Relaxed crystal structures

TeSO (P-62m), relaxed in r2SCAN+rVV10:
{"group": "P-62m", "cell": {"a": 8.799, "c": 3.198}, "sites": [["Te", "3f", 0.4772, 0, 0], ["S", "1b", 0, 0, 0.5], ["S", "2c", "1/3", "2/3", 0], ["O", "3g", 0.8372, 0, 0.5]]}

TeSO (Pbca), relaxed in r2SCAN+rVV10:
{"group": "Pbca", "cell": {"a": 13.873, "b": 5.386, "c": 6.547}, "sites": [["Te", "8c", 0.1035, -0.0065, 0.3997], ["O", "8c", -0.0244, 0.1064, 0.3355], ["S", "8c", 0.1665, 0.1296, 0.0413]]}

TeSO (P21), relaxed in r2SCAN+rVV10:
{"group": "P2_1", "cell": {"a": 4.355, "b": 4.803, "c": 26.162, "beta": 89.81}, "sites": [["Te", "2a", 0.8873, 0.3092, 0.0489], ["Te", "2a", 0.3743, -0.03, 0.1294], ["O", "2a", 0.8122, 0.0746, -0.006], ["O", "2a", 0.3436, 0.2891, 0.1654], ["O", "2a", 0.2906, 0.1649, 0.0629], ["O", "2a", 0.7938, -0.0015, 0.1036], ["Te", "2a", 0.475, 0.6364, 0.2414], ["S", "2a", 0.8313, 0.2826, 0.2716], ["S", "2a", 0.5581, -0.0117, 0.3074], ["Te", "2a", 0.0796, 0.5896, 0.3896], ["S", "2a", 0.4038, 0.2387, 0.4294], ["S", "2a", 0.1079, -0.0621, 0.4562]]}

TeS2 (C2), no spin, relaxed in r2SCAN+rVV10:
{"group": "C2", "cell": {"a": 7.884, "b": 4.172, "c": 4.919, "beta": 90.06}, "sites": [["Te", "2a", 0, 0.238, 0], ["S", "4c", 0.097, -0.1357, 0.3562]]}

TeSO (P-1), relaxed in r2SCAN+rVV10:
{"group": "P-1", "cell": {"a": 5.657, "b": 7.742, "c": 13.548, "alpha": 74.03, "beta": 73.31, "gamma": 91.62}, "sites": [["Te", "2i", 0.7311, 0.1394, 0.0667], ["Te", "2i", 0.3546, 0.3624, 0.1196], ["Te", "2i", 0.9982, 0.0656, 0.229], ["Te", "2i", 0.3779, 0.8314, 0.1923], ["S", "2i", 0.8299, 0.5715, 0.2346], ["O", "2i", 0.5921, 0.4813, 0.3092], ["O", "2i", 1.0064, 0.6057, 0.2921], ["O", "2i", 0.9428, 0.4647, 0.1592], ["O", "2i", 0.7999, 0.7514, 0.1627], ["S", "2i", 0.3294, 0.0719, 0.4013], ["S", "2i", 0.7933, 0.1907, 0.4986], ["S", "2i", 0.843, 0.7671, 0.5059]]}

Te4SO4 (P-1), no spin, relaxed in r2SCAN+rVV10:
{"group": "P-1", "cell": {"a": 7.202, "b": 7.296, "c": 8.297, "alpha": 65.67, "beta": 77.59, "gamma": 87.97}, "sites": [["Te", "2i", 0.4399, 0.424, 0.1956], ["Te", "2i", 0.0927, 0.6285, 0.1779], ["Te", "2i", 0.9058, 0.2612, 0.2943], ["Te", "2i", 0.2426, 1.0796, 0.2457], ["S", "2i", 0.6806, 0.8388, 0.2829], ["O", "2i", 0.5253, 0.731, 0.439], ["O", "2i", 0.8423, 0.8979, 0.3409], ["O", "2i", 0.7582, 0.7014, 0.1919], ["O", "2i", 0.6108, 1.0188, 0.1496]]}

TeSO (P21), relaxed in r2SCAN+rVV10:
{"group": "P2_1", "cell": {"a": 8.707, "b": 4.711, "c": 24.013, "beta": 90.61}, "sites": [["Te", "2a", 0.9528, -0.0301, 0.0524], ["Te", "2a", 0.5509, -0.0865, 0.0527], ["O", "2a", 0.0139, 0.3329, 0.027], ["O", "2a", 0.4576, 0.2495, 0.0244], ["O", "2a", 0.7469, 0.0492, 0.0268], ["O", "2a", 0.8847, 0.1872, 0.1301], ["O", "2a", 0.6064, 0.1868, 0.1257], ["S", "2a", 0.7444, 0.3714, 0.1365], ["O", "2a", 0.7509, 0.593, 0.0923], ["O", "2a", 0.739, 0.4872, 0.1918], ["S", "2a", 0.247, 1.0624, 0.1315], ["S", "2a", 0.3217, 0.3718, 0.1865], ["Te", "2a", 0.1228, 0.7154, 0.1923], ["Te", "2a", 0.6197, 1, 0.2699], ["S", "2a", 0.4653, 0.6496, 0.3164], ["S", "2a", 0.6148, 0.3414, 0.3453], ["Te", "2a", 0.9443, 0.7241, 0.3318], ["S", "2a", 0.133, 1.0871, 0.31], ["S", "2a", 0.1241, 0.3813, 0.3732], ["Te", "2a", 0.4159, 0.1841, 0.5159], ["Te", "2a", 0.9094, 0.3365, 0.512]]}

Te4SO4 (P-1), no spin, relaxed in r2SCAN+rVV10:
{"group": "P-1", "cell": {"a": 5.338, "b": 8.869, "c": 8.925, "alpha": 94.58, "beta": 110.7, "gamma": 85.82}, "sites": [["Te", "2i", 0.8541, 0.2153, 0.1285], ["Te", "2i", 0.505, 0.4559, 0.1767], ["Te", "2i", 0.3463, 0.2864, 0.3731], ["Te", "2i", 0.6168, 1.0213, 0.2621], ["S", "2i", 0.0706, 0.7403, 0.2767], ["O", "2i", 1.0275, 0.7086, 0.4232], ["O", "2i", 0.313, 0.8275, 0.3144], ["O", "2i", 0.0927, 0.5983, 0.1792], ["O", "2i", -0.17, 0.8275, 0.1645]]}

TeSO (P1), relaxed in r2SCAN+rVV10:
{"group": "P1", "cell": {"a": 8.872, "b": 4.775, "c": 28.29, "alpha": 93.75, "beta": 87.67, "gamma": 89.91}, "sites": [["Te", "1a", 0.946, 0.983, 0.0437], ["Te", "1a", 0.55, 0.9694, 0.0477], ["O", "1a", 0.0168, 0.33, 0.0233], ["O", "1a", 0.4698, 0.305, 0.0263], ["O", "1a", 0.7479, 0.0714, 0.025], ["O", "1a", 0.8759, 0.2458, 0.1129], ["O", "1a", 0.6023, 0.2573, 0.112], ["S", "1a", 0.7399, 0.4344, 0.1195], ["O", "1a", 0.7485, 0.6425, 0.0826], ["O", "1a", 0.7333, 0.5665, 0.1672], ["Te", "1a", 0.061, 0.4508, 0.9567], ["Te", "1a", 0.4569, 0.4371, 0.9598], ["O", "1a", 0.9834, 0.8116, 0.979], ["O", "1a", 0.5314, 0.7914, 0.9834], ["O", "1a", 0.2558, 0.5591, 0.9818], ["O", "1a", 0.137, 0.6873, 0.8936], ["O", "1a", 0.41, 0.683, 0.8959], ["S", "1a", 0.2749, 0.8678, 0.8932], ["O", "1a", 0.2657, 0.0699, 0.9356], ["O", "1a", 0.2844, 1.0166, 0.8501], ["O", "1a", 0.9145, 0.1661, 0.867], ["O", "1a", 0.6364, 0.1695, 0.8678], ["S", "1a", 0.7744, 0.3193, 0.8807], ["O", "1a", 0.7778, 0.5956, 0.8555], ["O", "1a", 0.7696, 0.4054, 0.9321], ["Te", "1a", 0.5489, 0.1458, 0.7757], ["Te", "1a", 0.0345, 0.1431, 0.7754], ["Te", "1a", 0.7909, 0.6097, 0.7796], ["Te", "1a", 0.2923, 0.6874, 0.7692], ["Te", "1a", 0.5652, 0.1106, 0.678], ["Te", "1a", 0.0419, 0.1112, 0.6778], ["Te", "1a", 0.8046, 0.6525, 0.6753], ["Te", "1a", 0.306, 0.561, 0.6747], ["S", "1a", 0.2477, 0.1243, 0.1206], ["S", "1a", 0.287, 0.4475, 0.1709], ["Te", "1a", 0.0922, 0.7832, 0.1581], ["Te", "1a", 0.594, 0.142, 0.2289], ["S", "1a", 0.4324, 0.8088, 0.2672], ["S", "1a", 0.5804, 0.5145, 0.291], ["S", "1a", 0.9177, 0.8569, 0.2779], ["S", "1a", 0.0594, 0.1861, 0.2546], ["S", "1a", 0.0594, 0.542, 0.304], ["Te", "1a", 0.3409, 0.1981, 0.3718], ["S", "1a", 0.1735, 0.8566, 0.406], ["S", "1a", 0.3154, 0.5717, 0.4349], ["Te", "1a", 0.8353, 0.2148, 0.3782], ["S", "1a", 0.6696, 0.8661, 0.4112], ["S", "1a", 0.8159, 0.59, 0.4411], ["Te", "1a", 0.5796, 0.2431, 0.5117], ["S", "1a", 0.4123, 0.9086, 0.5484], ["S", "1a", 0.5567, 0.6172, 0.5739], ["Te", "1a", 0.076, 0.2183, 0.5092], ["S", "1a", 0.926, 0.8878, 0.5535], ["S", "1a", 0.0811, 0.5914, 0.571]]}

TeSO (P1), relaxed in r2SCAN+rVV10:
{"group": "P1", "cell": {"a": 8.974, "b": 4.773, "c": 34.505, "alpha": 92.74, "beta": 88.42, "gamma": 89.93}, "sites": [["Te", "1a", 0.949, 0.968, 0.0379], ["Te", "1a", 0.5561, 0.9685, 0.0382], ["O", "1a", 0.0239, 0.3146, 0.0201], ["O", "1a", 0.4841, 0.3153, 0.0205], ["O", "1a", 0.7541, 0.0666, 0.0201], ["O", "1a", 0.8835, 0.2563, 0.0921], ["O", "1a", 0.6127, 0.2551, 0.0926], ["S", "1a", 0.7476, 0.4358, 0.0933], ["O", "1a", 0.7499, 0.6146, 0.0593], ["O", "1a", 0.7451, 0.6158, 0.1292], ["O", "1a", 0.1058, 0.775, 0.1169], ["O", "1a", 0.3802, 0.7626, 0.1157], ["S", "1a", 0.246, 0.9088, 0.1044], ["O", "1a", 0.2476, 0.2065, 0.125], ["O", "1a", 0.2472, 0.958, 0.0628], ["Te", "1a", 0.4919, 0.8035, 0.1882], ["Te", "1a", 1.0082, 0.8175, 0.1879], ["Te", "1a", 0.2481, 0.2697, 0.1855], ["Te", "1a", 0.7461, 0.3695, 0.1924], ["Te", "1a", 0.4775, 0.8411, 0.2684], ["Te", "1a", -0.0041, 0.844, 0.2691], ["Te", "1a", 0.2363, 0.3988, 0.2728], ["Te", "1a", 0.7369, 0.2897, 0.2707], ["Te", "1a", 0.0634, 0.4441, 0.9673], ["Te", "1a", 0.4566, 0.444, 0.9676], ["O", "1a", 0.9881, 0.8031, 0.9848], ["O", "1a", 0.5276, 0.803, 0.9851], ["O", "1a", 0.2578, 0.5556, 0.9852], ["O", "1a", 0.1317, 0.6952, 0.9122], ["O", "1a", 0.4024, 0.696, 0.9126], ["S", "1a", 0.2668, 0.874, 0.9117], ["O", "1a", 0.2621, 0.0757, 0.9458], ["O", "1a", 0.2717, 0.0345, 0.8761], ["O", "1a", 0.904, 0.2018, 0.8895], ["O", "1a", 0.6297, 0.2127, 0.8891], ["S", "1a", 0.7674, 0.3521, 0.9023], ["O", "1a", 0.7722, 0.6426, 0.8843], ["O", "1a", 0.7612, 0.4089, 0.9445], ["Te", "1a", 0.5456, 0.2337, 0.8187], ["Te", "1a", 0.0297, 0.2304, 0.8182], ["Te", "1a", 0.785, 0.6908, 0.8235], ["Te", "1a", 0.2861, 0.7896, 0.8123], ["Te", "1a", 0.5549, 0.2023, 0.7377], ["Te", "1a", 1.0374, 0.2251, 0.7381], ["Te", "1a", 0.793, 0.7631, 0.7372], ["Te", "1a", 0.294, 0.6543, 0.7331], ["Te", "1a", 0.4193, 0.7008, 0.4107], ["S", "1a", 0.5042, 0.3409, 0.3629], ["S", "1a", 0.3402, 0.0383, 0.3652], ["Te", "1a", 0.804, 0.9857, 0.3829], ["S", "1a", -0.0061, 0.6433, 0.3967], ["S", "1a", 0.9664, 0.3307, 0.3545], ["S", "1a", 0.7727, 0.4702, 0.4918], ["S", "1a", 0.8968, 0.2612, 0.5304], ["S", "1a", 0.0248, -0.024, 0.4975], ["S", "1a", 0.1679, 0.2208, 0.4657], ["S", "1a", 0.2988, 0.4202, 0.5063], ["S", "1a", 0.4657, 0.1424, 0.5173], ["S", "1a", 0.6202, 0.1769, 0.4723], ["S", "1a", 0.8751, -0.0384, 0.6229], ["S", "1a", 1.0195, 0.723, 0.6531], ["S", "1a", 0.1525, 0.5138, 0.612], ["S", "1a", 0.2873, -0.1825, 0.5884], ["S", "1a", 0.4011, -0.0022, 0.6336], ["S", "1a", 0.552, 0.6961, 0.6478], ["S", "1a", 0.7112, 0.6927, 0.6038]]}

Te4SO4 (P1), no spin, relaxed in r2SCAN+rVV10:
{"group": "P1", "cell": {"a": 4.482, "b": 4.432, "c": 9.727, "alpha": 102.29, "beta": 106.66, "gamma": 89.58}, "sites": [["S", "1a", 0, 0, 0], ["O", "1a", 0.2538, 0.2359, 0.1049], ["O", "1a", 0.8766, 0.8331, 0.0952], ["O", "1a", 0.143, 0.7761, 0.9093], ["O", "1a", 0.7518, 0.1576, 0.9153], ["Te", "1a", 0.3434, 0.4339, 0.3441], ["Te", "1a", 0.8496, 0.9448, 0.3259], ["Te", "1a", 0.4964, 0.5852, 0.6618], ["Te", "1a", -0.006, 1.0843, 0.6436]]}

TeSO (P-1), relaxed in r2SCAN+rVV10:
{"group": "P-1", "cell": {"a": 6.859, "b": 7.739, "c": 10.307, "alpha": 78.44, "beta": 94.86, "gamma": 96.84}, "sites": [["Te", "2i", 0.4564, 0.1971, 0.183], ["Te", "2i", 0.1454, 0.4183, 0.1841], ["Te", "2i", 0.9003, 0.1157, 0.1383], ["Te", "2i", 0.1877, 0.8931, 0.2449], ["S", "2i", 0.7105, 0.6587, 0.1674], ["O", "2i", 0.5207, 0.6213, 0.2273], ["O", "2i", 0.8748, 0.6703, 0.271], ["O", "2i", 0.7413, 0.5173, 0.0936], ["O", "2i", 0.7181, 0.8322, 0.0703], ["S", "2i", 0.569, 0.2298, 0.4131], ["S", "2i", 0.17, 0.4087, 0.4247], ["S", "2i", 0.3093, 0.1859, 0.4991]]}

TeSO (P-1), relaxed in r2SCAN+rVV10:
{"group": "P-1", "cell": {"a": 7.118, "b": 7.525, "c": 10.406, "alpha": 83.34, "beta": 101.65, "gamma": 96.74}, "sites": [["Te", "2i", 0.5044, 0.2567, 0.2218], ["Te", "2i", 0.1879, 0.4443, 0.1922], ["Te", "2i", 0.9226, 0.1405, 0.1311], ["Te", "2i", 0.2465, 0.9481, 0.2244], ["S", "2i", 0.7751, 0.6714, 0.168], ["O", "2i", 0.6047, 0.6012, 0.226], ["O", "2i", 0.9486, 0.695, 0.2733], ["O", "2i", 0.8089, 0.5414, 0.0789], ["O", "2i", 0.7389, 0.8482, 0.0913], ["S", "2i", 0.1663, 0.4054, 0.4315], ["S", "2i", 0.2107, -0.0349, 0.4606], ["S", "2i", 0.3439, 0.2062, 0.5071]]}

TeSO (P-1), relaxed in r2SCAN+rVV10:
{"group": "P-1", "cell": {"a": 5.256, "b": 7.58, "c": 13.229, "alpha": 89.86, "beta": 82.28, "gamma": 74.86}, "sites": [["Te", "2i", 0.0712, 0.1886, 0.4219], ["Te", "2i", 0.3474, 0.6487, 0.138], ["Te", "2i", 0.3753, 0.6001, 0.7247], ["Te", "2i", 0.384, 0.0626, 0.8136], ["S", "2i", 0.0163, 0.2491, 0.7299], ["S", "2i", 0.1434, 0.2398, 0.0672], ["S", "2i", 0.3105, 0.4252, 0.4284], ["S", "2i", 0.4447, 0.9386, 0.372], ["O", "2i", 0.0642, 0.5916, 0.8958], ["O", "2i", 0.0787, 0.1716, 0.9704], ["O", "2i", 0.1484, 0.0979, 0.146], ["O", "2i", 0.4086, 0.275, 0.0475]]}

TeSO (P-1), no spin, relaxed in r2SCAN+rVV10:
{"group": "P-1", "cell": {"a": 5.252, "b": 7.549, "c": 13.53, "alpha": 87.6, "beta": 82.08, "gamma": 74.44}, "sites": [["S", "2i", 0.0907, 0.2118, 0.405], ["Te", "2i", 0.3449, 0.6424, 0.1356], ["Te", "2i", 0.383, 0.6022, 0.7257], ["Te", "2i", 0.3959, 0.0638, 0.8173], ["S", "2i", 0.0203, 0.2556, 0.7364], ["S", "2i", 0.1307, 0.2448, 0.0681], ["S", "2i", 0.2904, 0.4122, 0.4202], ["Te", "2i", 0.4166, 0.9231, 0.3881], ["O", "2i", 0.0727, 0.5871, 0.8928], ["O", "2i", 0.0547, 0.1821, 0.9769], ["O", "2i", 0.1463, 0.0972, 0.1467], ["O", "2i", 0.3961, 0.2809, 0.0456]]}

TeSO (P-1), relaxed in r2SCAN:
{"group": "P-1", "cell": {"a": 5.324, "b": 7.709, "c": 13.477, "alpha": 89.49, "beta": 82.03, "gamma": 74.3}, "sites": [["Te", "2i", 0.0785, 0.1912, 0.4149], ["Te", "2i", 0.3467, 0.6503, 0.1375], ["Te", "2i", 0.377, 0.5999, 0.7282], ["Te", "2i", 0.3866, 0.0656, 0.8163], ["S", "2i", 0.0179, 0.2495, 0.7341], ["S", "2i", 0.1467, 0.2413, 0.0663], ["S", "2i", 0.3129, 0.4224, 0.4226], ["S", "2i", 0.4427, 0.9396, 0.3669], ["O", "2i", 0.0653, 0.5964, 0.8959], ["O", "2i", 0.0859, 0.1751, 0.9707], ["O", "2i", 0.159, 0.0975, 0.1422], ["O", "2i", 0.4043, 0.2814, 0.0472]]}
